Relaxed surfaces of Sc3Mo4N8 (P63/mmc)

Miller indices refer to the conventional cell with roughly a = 5.9 Å, c = 10.6 Å. A slab's termination, or an adsorbate's site, needn't be the most stable one. Unless it was free, the lattice is the bulk crystal's, which may come from another functional.

A (0001) slab (16 Mo, 32 N and 12 Sc atoms), relaxed in r2SCAN:
60
Lattice="5.9028 0 0 0 10.224 0 0 0 25.5051" pbc="T T F"
Sc 5.728 5.102 7.616
Sc 1.534 2.426 7.666
Sc 1.58 7.744 7.675
N 0.048 1.693 8.837
N 1.42 4.221 8.762
N 0.037 6.809 8.8
N 2.936 1.713 8.882
N 4.399 4.289 8.863
N 2.939 6.835 8.852
N 1.484 9.362 8.856
N 4.456 9.386 8.922
Mo 1.47 0.83 10.13
Mo 4.45 0.834 10.071
Mo 2.945 3.434 10.105
Mo 5.882 3.395 10.083
Mo 1.494 5.943 10.119
Mo 4.399 5.979 10.107
Mo 2.993 8.542 10.089
Mo 5.884 8.549 10.116
N 2.955 1.709 11.41
N 5.897 1.722 11.364
N 1.44 4.234 11.358
N 4.432 4.255 11.369
N 2.956 6.846 11.368
N 5.901 6.813 11.404
N 1.509 9.353 11.375
N 4.425 9.381 11.395
Sc 4.425 2.553 12.749
Sc 0.001 5.108 12.747
Sc 1.481 7.67 12.735
Sc 2.953 0.004 12.758
Sc 1.474 2.559 12.756
Sc 4.433 7.666 12.77
N 1.48 0.857 14.137
N 4.391 0.878 14.147
N 0.004 3.403 14.095
N 2.946 3.39 14.142
N 1.473 5.955 14.11
N 4.461 5.983 14.13
N 0.004 8.49 14.137
N 2.949 8.523 14.101
Mo 2.931 1.717 15.422
Mo 5.896 1.678 15.4
Mo 1.498 4.278 15.434
Mo 4.421 4.282 15.375
Mo 0.041 6.794 15.416
Mo 2.933 6.787 15.389
Mo 1.447 9.357 15.399
Mo 4.445 9.394 15.387
N 1.448 0.823 16.642
N 5.887 3.399 16.623
N 1.504 5.95 16.583
N 4.435 5.974 16.65
N 4.371 0.891 16.743
N 3 3.419 16.668
N 2.988 8.528 16.705
N 5.89 8.501 16.654
Sc 4.485 2.686 17.839
Sc 4.532 7.592 17.83
Sc 2.776 0.01 17.889

A (0001) slab (8 Mo, 16 N and 6 Sc atoms), relaxed in r2SCAN with the first 15 atoms held:
30
Lattice="5.9028 0 0 -2.9514 5.112 0 0 0 24.1497" pbc="T T F"
Mo 1.45 0.837 10.101
Mo 4.453 0.837 10.101
Mo 0 3.408 10.101
Mo 2.951 3.437 10.101
N 0 1.723 11.369
N 2.951 1.704 11.397
N -1.459 4.251 11.369
N 1.459 4.251 11.369
Sc 2.951 0 12.753
Sc -1.476 2.556 12.753
Sc 1.476 2.556 12.753
N 1.492 0.861 14.136
N 4.411 0.861 14.136
N 0 3.408 14.108
N 2.951 3.389 14.136
Sc -1.467 2.561 7.509
Sc 1.467 2.561 7.509
Sc 0 5.102 7.509
N 0 1.713 8.794
N 2.951 1.704 8.834
N -1.468 4.255 8.794
N 1.468 4.255 8.794
Mo 0 1.689 15.444
Mo -1.489 4.268 15.444
Mo 1.489 4.268 15.444
Mo 2.951 1.704 15.497
N 1.457 0.841 16.545
N 4.446 0.841 16.545
N 0 3.408 16.506
N 2.951 3.43 16.545

A (10-10) slab (24 Mo, 48 N and 18 Sc atoms), relaxed in r2SCAN with the first 48 atoms held:
90
Lattice="5.9028 0 0 0 10.6051 0 0 0 31.1028" pbc="T T F"
Sc 0 0 11.725
Sc 0 5.303 11.725
N 1.459 1.383 12.586
N 4.443 1.383 12.586
N 1.459 3.919 12.586
N 4.443 3.919 12.586
Mo 1.501 7.954 12.562
Mo 4.402 7.954 12.562
Mo 0 2.651 13.429
Mo 2.951 2.651 13.399
N 0 6.658 13.429
N 2.951 6.686 13.448
N 0 9.25 13.429
N 2.951 9.222 13.448
Sc 1.476 0 14.281
Sc 4.427 0 14.281
Sc 1.476 5.303 14.281
Sc 4.427 5.303 14.281
N 0 1.383 15.114
N 2.951 1.355 15.133
N 0 3.919 15.114
N 2.951 3.947 15.133
Mo 2.951 7.954 15.133
Mo 0 7.954 15.162
Mo 1.45 2.651 15.999
Mo 4.453 2.651 15.999
N 1.492 6.686 15.975
N 4.411 6.686 15.975
N 1.492 9.222 15.975
N 4.411 9.222 15.975
Sc 2.951 0 16.837
Sc 2.951 5.303 16.837
N 1.492 1.383 17.698
N 4.411 1.383 17.698
N 1.492 3.919 17.698
N 4.411 3.919 17.698
Mo 1.45 7.954 17.674
Mo 4.453 7.954 17.674
Mo 0 2.651 18.511
Mo 2.951 2.651 18.541
N 2.951 6.658 18.541
N 2.951 9.25 18.541
N 0 6.686 18.56
N 0 9.222 18.56
Sc 1.476 0 19.393
Sc 4.427 0 19.393
Sc 1.476 5.303 19.393
Sc 4.427 5.303 19.393
Mo 1.47 7.954 7.658
Mo 4.433 7.954 7.658
N 0 6.642 8.352
N 2.951 6.655 8.359
N 0 9.265 8.352
N 2.951 9.253 8.359
Sc 1.513 0.014 9.217
Sc 4.389 0.014 9.217
Sc 1.513 5.288 9.217
Sc 4.389 5.288 9.217
N 0 1.325 10.001
N 2.951 1.396 9.95
N 2.951 3.907 9.95
N 0 3.977 10.001
Mo 0 7.954 10.067
Mo 2.951 7.954 10.096
Mo 1.507 2.651 10.824
Mo 4.395 2.651 10.824
N 1.461 6.684 10.885
N 4.442 6.684 10.885
N 1.461 9.224 10.885
N 4.442 9.224 10.885
N 0 1.345 20.241
N 2.951 1.392 20.187
N 2.951 3.911 20.187
N 0 3.958 20.241
Mo 0 7.954 20.239
Mo 2.951 7.954 20.323
N 1.424 6.677 21.024
N 4.479 6.677 21.024
N 1.424 9.231 21.024
N 4.479 9.231 21.024
Mo 1.481 2.651 21.059
Mo 4.422 2.651 21.059
Sc 0 5.381 22.04
Sc 0 10.527 22.04
N 1.435 1.399 22.74
N 4.468 1.399 22.74
N 1.435 3.904 22.74
N 4.468 3.904 22.74
Mo 2.951 2.651 23.375
Mo 0 2.651 23.457

A (10-12) slab (24 Mo, 48 N and 18 Sc atoms), relaxed in r2SCAN with the first 32 atoms held:
90
Lattice="5.9028 0 0 0 14.7309 0 0 0 25.9408" pbc="T T F"
Sc 2.951 3.817 11.13
Sc 0 11.183 11.13
N 0 9.024 11.416
N 2.951 8.991 11.411
N 1.492 5.411 11.47
N 4.411 5.411 11.47
Mo 2.951 6.909 11.744
Mo 0 6.888 11.765
Mo 1.501 13.673 12.368
Mo 4.402 13.673 12.368
N 0 0.476 12.643
N 2.951 0.469 12.61
N 1.459 11.581 12.71
N 4.443 11.581 12.71
Sc 1.476 2.043 12.97
Sc 4.427 2.043 12.97
Sc 1.476 9.409 12.97
Sc 4.427 9.409 12.97
N 1.492 7.237 13.23
N 4.411 7.237 13.23
N 0 3.618 13.331
N 2.951 3.611 13.298
Mo 1.45 5.145 13.573
Mo 4.453 5.145 13.573
Mo 0 11.909 14.197
Mo 2.951 11.929 14.176
N 0 9.826 14.53
N 2.951 9.793 14.525
N 1.459 13.407 14.471
N 4.443 13.407 14.471
Sc 0 0.269 14.811
Sc 2.951 7.635 14.811
Sc 2.951 0.073 7.542
N 0 12.254 7.773
N 2.951 12.753 7.806
N 1.52 9.184 7.872
N 4.383 9.184 7.872
Mo 0 10.471 8.225
Mo 2.951 10.469 8.234
N 0 4.035 8.779
Mo 1.455 2.589 8.882
Mo 4.447 2.589 8.882
N 1.486 0.429 8.985
N 4.417 0.429 8.985
N 2.951 4.098 8.96
Sc 1.462 12.934 9.188
Sc 4.44 12.934 9.188
Sc 1.449 5.576 9.284
Sc 4.454 5.576 9.284
N 0 7.168 9.634
N 2.951 7.151 9.607
N 1.475 10.798 9.678
N 4.428 10.798 9.678
Mo 1.498 8.678 9.899
Mo 4.405 8.678 9.899
Mo 0 0.714 10.494
Mo 2.951 0.689 10.526
N 1.485 2.198 10.823
N 4.418 2.198 10.823
N 0 13.349 10.856
N 2.951 13.371 10.864
N 1.476 1.839 15.069
N 4.427 1.839 15.069
N 0 5.423 15.118
N 2.951 5.463 15.119
Mo 2.951 3.347 15.39
Mo 0 3.372 15.402
Mo 1.454 10.151 16.012
Mo 4.449 10.151 16.012
N 1.461 8.034 16.243
N 4.442 8.034 16.243
N 0 11.677 16.327
N 2.951 11.648 16.413
Sc 1.497 13.313 16.663
Sc 4.405 13.313 16.663
N 1.491 3.586 16.889
N 4.412 3.586 16.889
Sc 1.452 5.705 16.874
Sc 4.451 5.705 16.874
N 0 0.044 16.99
Mo 1.499 1.55 17.004
Mo 4.403 1.55 17.004
N 2.951 0.097 17.122
Mo 2.951 8.217 17.668
Mo 0 8.304 17.655
N 2.951 6.476 18.145
N 0 6.556 18.134
N 1.485 9.724 18.129
N 4.418 9.724 18.129
Sc 2.951 10.969 18.529

A (10-11) slab (24 Mo, 48 N and 18 Sc atoms), relaxed in r2SCAN with the first 34 atoms held:
90
Lattice="5.9028 0 0 2.9514 11.7729 0 0 0 28.1654" pbc="T T F"
N 2.951 9.328 11.501
N 5.903 9.294 11.506
Mo 1.501 4.582 12.055
Mo 4.402 4.582 12.055
N 5.903 3.038 12.273
N 2.951 3.055 12.302
Sc 1.476 1.447 12.452
Sc 4.427 1.447 12.452
Sc 5.903 7.333 12.452
N 2.951 11.612 12.602
N 5.903 11.629 12.631
Mo 4.402 10.085 12.849
Mo 7.404 10.085 12.849
N 2.951 5.339 13.403
N 5.903 5.373 13.398
N 4.443 8.205 13.829
N 7.362 8.205 13.829
Mo 2.951 3.465 14.371
Mo 5.903 3.453 14.397
N 1.492 1.957 14.579
N 4.411 1.957 14.579
Sc 2.951 0.337 14.754
Sc 4.427 6.224 14.754
Sc 7.379 6.224 14.754
N 4.443 10.49 14.93
N 7.362 10.49 14.93
Mo 2.951 8.995 15.112
Mo 5.903 8.982 15.138
N 1.492 4.242 15.68
N 4.411 4.242 15.68
N 2.951 7.075 16.11
N 5.903 7.108 16.106
Mo 1.45 2.362 16.66
Mo 4.453 2.362 16.66
Mo 4.42 6.759 7.614
Mo 7.385 6.759 7.614
N 2.951 5.278 7.671
N 5.903 5.254 7.656
N 2.951 2.036 7.834
Sc 1.501 3.664 7.843
Sc 4.401 3.664 7.843
Sc 2.951 9.799 7.785
N 5.903 2.168 7.972
Mo 1.497 0.699 8.4
Mo 4.406 0.699 8.4
N 2.951 7.738 8.73
N 5.903 7.531 8.826
N 4.415 10.459 9.169
N 7.391 10.459 9.169
Mo 5.903 5.642 9.789
Mo 2.951 5.681 9.816
N 1.477 4.176 9.97
N 4.426 4.176 9.97
Sc 5.903 2.544 10.109
Sc 4.417 8.462 10.086
Sc 7.389 8.462 10.086
N 1.469 0.934 10.374
N 4.434 0.934 10.374
Mo 5.903 11.195 10.519
Mo 2.951 11.184 10.551
N 4.446 6.453 11.087
N 7.359 6.453 11.087
N 2.951 0.816 16.867
N 5.903 0.857 16.906
Sc 2.951 5.043 17.12
Sc 4.423 11.013 17.14
Sc 7.382 11.013 17.14
N 5.903 9.397 17.182
N 2.951 9.411 17.268
Mo 4.437 7.894 17.405
Mo 7.369 7.894 17.405
N 2.951 3.147 18.03
N 5.903 3.106 18.031
N 4.423 5.979 18.309
N 7.383 5.979 18.309
Mo 5.903 1.232 18.983
Mo 2.951 1.24 19.054
N 4.328 11.472 19.123
N 7.477 11.472 19.123
Mo 5.903 6.761 19.53
N 4.396 8.182 19.522
N 7.41 8.182 19.522
Sc 2.951 9.838 19.549
Sc 1.448 3.995 19.636
Sc 4.455 3.995 19.636
Mo 2.951 6.651 19.585
N 1.517 2.016 20.124
N 4.386 2.016 20.124
N 5.903 5.247 20.537
N 2.951 5.168 20.602
